Relaxed surfaces of NaAgKLa2B3O9 (Ima2)

Miller indices refer to the conventional cell with roughly a = 10.3 Å, b = 11.7 Å, c = 7.5 Å. A slab's termination, or an adsorbate's site, needn't be the most stable one. Unless it was free, the lattice is the bulk crystal's, which may come from another functional.

A (010) slab with OH added as an adsorbate (Ag4B12HK4La8Na4O37, net moment 1 μB), relaxed in r2SCAN with the first 47 atoms held:
70
Lattice="7.5001 0 0 0 10.1375 0 0 0 26.5692" pbc="T T F"
O 3.022 2.534 6.047
O 3.097 7.603 6.126
La 3.053 0.017 6.584
B 1.727 2.534 6.599
La 3.053 5.052 6.584
B 1.789 7.603 6.63
O 1.19 1.335 6.967
O 1.19 3.733 6.967
O 1.235 6.406 6.981
O 1.235 8.8 6.981
Ag 5.428 2.534 7.823
O 5.241 0.425 7.936
O 5.241 4.644 7.936
Na 7.492 5.123 8.456
Na 7.492 10.083 8.456
B 4.595 0.047 9.105
B 4.595 5.021 9.105
O 3.212 5.093 9.059
O 3.212 10.113 9.059
K 2.108 2.534 9.222
K 2.184 7.603 9.224
Ag 5.399 7.603 10.172
O 5.261 5.383 10.26
O 5.261 9.823 10.26
O 0.673 6.38 10.935
O 0.673 8.827 10.935
O 0.699 1.314 11.024
O 0.699 3.755 11.024
O 3.405 2.534 11.319
B 0.325 7.603 11.451
O 3.249 7.603 11.495
La 2.815 0.014 11.612
B 0.39 2.534 11.591
La 2.815 5.054 11.612
La 6.565 0.014 12.457
B 4.14 2.534 12.479
La 6.565 5.054 12.457
B 4.075 7.603 12.618
O 6.999 7.603 12.574
O 7.156 2.534 12.751
O 4.449 1.314 13.045
O 4.449 3.755 13.045
O 4.423 6.38 13.134
O 4.423 8.827 13.134
O 1.511 5.383 13.809
O 1.511 9.823 13.809
Ag 1.648 7.603 13.898
K 5.862 2.442 14.863
B 0.837 5.012 14.963
Na 3.708 5.079 15.025
O 6.946 5.121 14.991
K 5.853 7.793 14.952
B 0.946 10.036 15.041
O 7.066 0.12 15.141
O 1.445 4.622 16.14
O 1.639 10.002 16.225
O 4.564 3.824 16.854
Ag 2.483 3.01 17.238
Na 3.542 9.788 17.227
O 5.133 6.651 17.262
La 6.785 5.093 17.379
B 5.016 2.686 17.494
La 7.312 0.249 17.593
O 6.36 2.508 17.619
B 5.93 7.68 17.734
O 5.488 8.978 17.804
O 4.088 1.766 17.898
O 7.262 7.382 17.965
O 1.373 1.783 18.688
H 2.168 1.588 19.195
